Relaxed crystal structures

LiSrC2N (P1), no spin, relaxed in r2SCAN:
{"group": "P1", "cell": {"a": 3.901, "b": 3.957, "c": 4.862, "alpha": 84.99, "beta": 76.93, "gamma": 84.96}, "sites": [["N", "1a", 0, 0, 0], ["C", "1a", 0.1777, 1.1253, 0.7644], ["C", "1a", 0.361, 1.2636, 0.5346], ["Sr", "1a", 0.5468, 0.5513, -0.0039], ["Li", "1a", 0.9114, 1.0761, 0.4013]]}

LiSrC2N (P1), relaxed in r2SCAN:
{"group": "P1", "cell": {"a": 3.899, "b": 3.956, "c": 4.864, "alpha": 84.97, "beta": 76.92, "gamma": 84.98}, "sites": [["N", "1a", 0, 0, 0], ["C", "1a", 0.1776, 0.1253, 0.7643], ["C", "1a", 0.3608, 0.2638, 0.5346], ["Sr", "1a", 0.5467, 0.5512, 0.996], ["Li", "1a", 0.9113, 0.0761, 0.4012]]}

LiCaC2N (P1), relaxed in r2SCAN:
{"group": "P1", "cell": {"a": 3.654, "b": 3.674, "c": 4.837, "alpha": 80.89, "beta": 78.3, "gamma": 83.83}, "sites": [["N", "1a", 0, 0, 0], ["C", "1a", 0.1763, 0.1614, 0.7615], ["C", "1a", 0.3549, 0.3313, 0.5298], ["Ca", "1a", 0.5454, 0.5472, 0.0039], ["Li", "1a", 0.9317, 0.0013, 0.4151]]}

LiCaC2N (C2/m), no spin, relaxed in r2SCAN:
{"group": "C2/m", "cell": {"a": 5.5, "b": 5.058, "c": 9.171, "beta": 103.63}, "sites": [["Li", "4g", 0, 0.2471, 0], ["Ca", "4i", 0.224, 0, 0.3517], ["C", "4i", 0.1865, 0, 0.8663], ["C", "4i", 0.2656, 0, 0.7456], ["N", "4i", 0.3258, 0, 0.6188]]}

LiCaC2N (Cm), no spin, relaxed in r2SCAN:
{"group": "Cm", "cell": {"a": 5.352, "b": 5.171, "c": 9.265, "beta": 103.2}, "sites": [["Li", "4b", 0, 0.2468, 0], ["Ca", "2a", 0.2128, 0, 0.3616], ["Ca", "2a", 0.7847, 0, 0.6455], ["C", "2a", 0.1911, 0, 0.8731], ["C", "2a", 0.2717, 0, 0.7532], ["N", "2a", 0.326, 0, 0.6254], ["N", "2a", 0.8061, 0, 0.1129], ["C", "2a", 0.7374, 0, 0.2346], ["C", "2a", 0.6958, 0, 0.3673]]}

Li2CaMgC4N2 (Cm), no spin, relaxed in r2SCAN:
{"group": "Cm", "cell": {"a": 5.251, "b": 5.224, "c": 8.855, "beta": 106.13}, "sites": [["Li", "4b", 0, 0.2446, 0], ["Ca", "2a", 0.2634, 0, 0.3807], ["Mg", "2a", 0.8219, 0, 0.6566], ["C", "2a", 0.1805, 0, 0.8667], ["C", "2a", 0.3083, 0, 0.762], ["N", "2a", 0.424, 0, 0.6537], ["N", "2a", 0.8191, 0, 0.1247], ["C", "2a", 0.7704, 0, 0.2565], ["C", "2a", 0.7538, 0, 0.3996]]}

LiCaC2N (C2/m), no spin, relaxed in r2SCAN:
{"group": "C2/m", "cell": {"a": 5.28, "b": 5.257, "c": 9.305, "beta": 103.05}, "sites": [["Li", "4g", 0, 0.2467, 0], ["Ca", "4i", 0.2084, 0, 0.3618], ["N", "4i", 0.8029, 0, 0.1063], ["C", "4i", 0.7323, 0, 0.2275], ["C", "4i", 0.6903, 0, 0.3594]]}
